Relaxed structures: Nb3Ru4Ti

In Nb3Ru4Ti, every Nb atom was replaced by Mo, Ta or W. Each began in the structure of Nb3Ru4Ti, and the atoms and the lattice relaxed within its symmetry.

Nb3Ru4Ti (I4/mmm), relaxed in r2SCAN (our DFT code):
{"group": "I4/mmm", "cell": {"a": 4.331, "c": 13.177}, "sites": [["Nb", "2a", 0, 0, 0], ["Nb", "4e", 0, 0, 0.251], ["Ru", "8g", 0, 0.5, 0.1168], ["Ti", "2b", 0, 0, 0.5]]}

Nb3Ru4Ti (I4/mmm), relaxed in AM05 (VASP):
{"group": "I4/mmm", "cell": {"a": 4.294, "c": 13.069}, "sites": [["Nb", "2a", 0, 0, 0], ["Nb", "4e", 0, 0, 0.2508], ["Ru", "8g", 0, 0.5, 0.1174], ["Ti", "2b", 0, 0, 0.5]]}

Nb3Ru4Ti (I4/mmm), relaxed in OFR2 (VASP):
{"group": "I4/mmm", "cell": {"a": 4.31, "c": 13.128}, "sites": [["Nb", "2a", 0, 0, 0], ["Nb", "4e", 0, 0, 0.251], ["Ru", "8g", 0, 0.5, 0.1171], ["Ti", "2b", 0, 0, 0.5]]}

Nb3Ru4Ti (I4/mmm), relaxed in r2SCAN+rVV10+SOC (our DFT code):
{"group": "I4/mmm", "cell": {"a": 4.321, "c": 13.143}, "sites": [["Nb", "2a", 0, 0, 0], ["Nb", "4e", 0, 0, 0.251], ["Ru", "8g", 0, 0.5, 0.1168], ["Ti", "2b", 0, 0, 0.5]]}

Nb3Ru4Ti (I4/mmm), relaxed in HISS (our DFT code):
{"group": "I4/mmm", "cell": {"a": 4.311, "c": 13.045}, "sites": [["Nb", "2a", 0, 0, 0], ["Nb", "4e", 0, 0, 0.2508], ["Ru", "8g", 0, 0.5, 0.1155], ["Ti", "2b", 0, 0, 0.5]]}

Nb3Ru4Ti (I4/mmm), relaxed in HSE06 (our DFT code):
{"group": "I4/mmm", "cell": {"a": 4.299, "c": 13.185}, "sites": [["Nb", "2a", 0, 0, 0], ["Nb", "4e", 0, 0, 0.2505], ["Ru", "8g", 0, 0.5, 0.1152], ["Ti", "2b", 0, 0, 0.5]]}

Mo3Ru4Ti (I4/mmm), unstable to distortion according to a learned potential, relaxed in PBEsol (our DFT code):
{"group": "I4/mmm", "cell": {"a": 4.027, "c": 14.193}, "sites": [["Mo", "2a", 0, 0, 0], ["Mo", "4e", 0, 0, 0.2527], ["Ru", "8g", 0, 0.5, 0.1201], ["Ti", "2b", 0, 0, 0.5]]}

Mo3Ru4Ti (I4/mmm), unstable to distortion according to a learned potential, relaxed in r2SCAN+rVV10+SOC (our DFT code):
{"group": "I4/mmm", "cell": {"a": 4.107, "c": 13.827}, "sites": [["Mo", "2a", 0, 0, 0], ["Mo", "4e", 0, 0, 0.2529], ["Ru", "8g", 0, 0.5, 0.1153], ["Ti", "2b", 0, 0, 0.5]]}

Mo3Ru4Ti (I4/mmm), unstable to distortion according to a learned potential, relaxed in HSE06 (our DFT code):
{"group": "I4/mmm", "cell": {"a": 4.129, "c": 13.618}, "sites": [["Mo", "2a", 0, 0, 0], ["Mo", "4e", 0, 0, 0.252], ["Ru", "8g", 0, 0.5, 0.1116], ["Ti", "2b", 0, 0, 0.5]]}

Ta3Ru4Ti (I4/mmm), relaxed in PBEsol (our DFT code):
{"group": "I4/mmm", "cell": {"a": 4.298, "c": 13.125}, "sites": [["Ru", "8g", 0, 0.5, 0.1188], ["Ta", "2a", 0, 0, 0], ["Ta", "4e", 0, 0, 0.2508], ["Ti", "2b", 0, 0, 0.5]]}

Ta3Ru4Ti (I4/mmm), relaxed in r2SCAN+rVV10+SOC (our DFT code):
{"group": "I4/mmm", "cell": {"a": 4.316, "c": 13.115}, "sites": [["Ru", "8g", 0, 0.5, 0.119], ["Ta", "2a", 0, 0, 0], ["Ta", "4e", 0, 0, 0.2508], ["Ti", "2b", 0, 0, 0.5]]}

Ta3Ru4Ti (I4/mmm), relaxed in HSE06 (our DFT code):
{"group": "I4/mmm", "cell": {"a": 4.311, "c": 13.141}, "sites": [["Ru", "8g", 0, 0.5, 0.1173], ["Ta", "2a", 0, 0, 0], ["Ta", "4e", 0, 0, 0.2506], ["Ti", "2b", 0, 0, 0.5]]}

W3Ru4Ti (I4/mmm), unstable to distortion according to a learned potential, relaxed in PBEsol (our DFT code):
{"group": "I4/mmm", "cell": {"a": 4.086, "c": 13.93}, "sites": [["Ru", "8g", 0, 0.5, 0.1164], ["Ti", "2b", 0, 0, 0.5], ["W", "2a", 0, 0, 0], ["W", "4e", 0, 0, 0.2528]]}

W3Ru4Ti (I4/mmm), unstable to distortion according to a learned potential, relaxed in AM05 (VASP):
{"group": "I4/mmm", "cell": {"a": 4.083, "c": 13.891}, "sites": [["Ru", "8g", 0, 0.5, 0.1163], ["Ti", "2b", 0, 0, 0.5], ["W", "2a", 0, 0, 0], ["W", "4e", 0, 0, 0.2527]]}

W3Ru4Ti (I4/mmm), unstable to distortion according to a learned potential, relaxed in OFR2 (VASP):
{"group": "I4/mmm", "cell": {"a": 4.105, "c": 13.898}, "sites": [["Ru", "8g", 0, 0.5, 0.1155], ["Ti", "2b", 0, 0, 0.5], ["W", "2a", 0, 0, 0], ["W", "4e", 0, 0, 0.2529]]}

W3Ru4Ti (I4/mmm), unstable to distortion according to a learned potential, relaxed in r2SCAN+rVV10+SOC (our DFT code):
{"group": "I4/mmm", "cell": {"a": 4.125, "c": 13.793}, "sites": [["Ru", "8g", 0, 0.5, 0.1142], ["Ti", "2b", 0, 0, 0.5], ["W", "2a", 0, 0, 0], ["W", "4e", 0, 0, 0.2528]]}

W3Ru4Ti (I4/mmm), unstable to distortion according to a learned potential, relaxed in HISS (our DFT code):
{"group": "I4/mmm", "cell": {"a": 4.124, "c": 13.665}, "sites": [["Ru", "8g", 0, 0.5, 0.1111], ["Ti", "2b", 0, 0, 0.5], ["W", "2a", 0, 0, 0], ["W", "4e", 0, 0, 0.2527]]}

W3Ru4Ti (I4/mmm), unstable to distortion according to a learned potential, relaxed in HSE06 (our DFT code):
{"group": "I4/mmm", "cell": {"a": 4.131, "c": 13.726}, "sites": [["Ru", "8g", 0, 0.5, 0.1118], ["Ti", "2b", 0, 0, 0.5], ["W", "2a", 0, 0, 0], ["W", "4e", 0, 0, 0.2533]]}

W3Ru4Ti (I4/mmm), held on the lattice of Nb3Ru4Ti, relaxed in r2SCAN (our DFT code):
{"group": "I4/mmm", "cell": {"a": 4.331, "c": 13.177}, "sites": [["Ru", "8g", 0, 0.5, 0.1128], ["Ti", "2b", 0, 0, 0.5], ["W", "2a", 0, 0, 0], ["W", "4e", 0, 0, 0.2523]]}

W3Ru4Ti (I4/mmm), held on the lattice of Nb3Ru4Ti, relaxed in PBEsol (our DFT code):
{"group": "I4/mmm", "cell": {"a": 4.301, "c": 13.108}, "sites": [["Ru", "8g", 0, 0.5, 0.1135], ["Ti", "2b", 0, 0, 0.5], ["W", "2a", 0, 0, 0], ["W", "4e", 0, 0, 0.2523]]}

W3Ru4Ti (I4/mmm), held on the lattice of Nb3Ru4Ti, relaxed in r2SCAN+rVV10+SOC (our DFT code):
{"group": "I4/mmm", "cell": {"a": 4.321, "c": 13.142}, "sites": [["Ru", "8g", 0, 0.5, 0.1131], ["Ti", "2b", 0, 0, 0.5], ["W", "2a", 0, 0, 0], ["W", "4e", 0, 0, 0.2522]]}

W3Ru4Ti (I4/mmm), held on the lattice of Nb3Ru4Ti, relaxed in HSE06 (our DFT code):
{"group": "I4/mmm", "cell": {"a": 4.299, "c": 13.189}, "sites": [["Ru", "8g", 0, 0.5, 0.1116], ["Ti", "2b", 0, 0, 0.5], ["W", "2a", 0, 0, 0], ["W", "4e", 0, 0, 0.2521]]}
